Relaxed structures: LiNbTeO6

In LiNbTeO6, every Te atom was replaced by S or Se. Each began in the structure of LiNbTeO6, and the atoms and the lattice relaxed within its symmetry.

LiNbTeO6 (R3), relaxed in r2SCAN (VASP):
{"group": "R3", "cell": {"a": 5.119, "c": 13.456}, "sites": [["Li", "3a", 0, 0, 0.9943], ["Nb", "3a", 0, 0, 0.2748], ["O", "9b", 0.0142, 0.4078, 0.5318], ["O", "9b", 0.0445, 0.7048, 0.365], ["Te", "3a", 0, 0, 0.7756]]}

LiNbTeO6 (R3), relaxed in PBEsol (VASP):
{"group": "R3", "cell": {"a": 5.135, "c": 13.483}, "sites": [["Li", "3a", 0, 0, 0.9949], ["Nb", "3a", 0, 0, 0.2751], ["O", "9b", 0.0125, 0.4077, 0.5322], ["O", "9b", 0.0434, 0.7059, 0.3644], ["Te", "3a", 0, 0, 0.7755]]}

LiNbSO6 (R3), relaxed in PBEsol (VASP):
{"group": "R3", "cell": {"a": 4.897, "c": 12.368}, "sites": [["Li", "3a", 0, 0, 0.9943], ["Nb", "3a", 0, 0, 0.725], ["O", "9b", 0.0342, 0.6171, 0.9645], ["O", "9b", 0.0964, 0.3681, 0.8094], ["S", "3a", 0, 0, 0.224]]}

LiNbSeO6 (R3), relaxed in PBEsol (VASP):
{"group": "R3", "cell": {"a": 5.02, "c": 12.905}, "sites": [["Li", "3a", 0, 0, 0.0016], ["Nb", "3a", 0, 0, 0.7253], ["O", "9b", 0.0188, 0.6253, 0.9668], ["O", "9b", 0.0806, 0.3564, 0.8044], ["Se", "3a", 0, 0, 0.2244]]}

LiNbSeO6 (R3), held on the lattice of LiNbTeO6, relaxed in r2SCAN (VASP):
{"group": "R3", "cell": {"a": 5.121, "c": 13.451}, "sites": [["Li", "3a", 0, 0, 0.0036], ["Nb", "3a", 0, 0, 0.7299], ["O", "9b", 0.0196, 0.616, 0.9643], ["O", "9b", 0.1009, 0.3555, 0.8034], ["Se", "3a", 0, 0, 0.228]]}

LiNbSeO6 (R3), held on the lattice of LiNbTeO6, relaxed in PBEsol (VASP):
{"group": "R3", "cell": {"a": 5.135, "c": 13.483}, "sites": [["Li", "3a", 0, 0, 0.9969], ["Nb", "3a", 0, 0, 0.2712], ["O", "9b", 0.0207, 0.4364, 0.5301], ["O", "9b", 0.0711, 0.7202, 0.3682], ["Se", "3a", 0, 0, 0.7723]]}
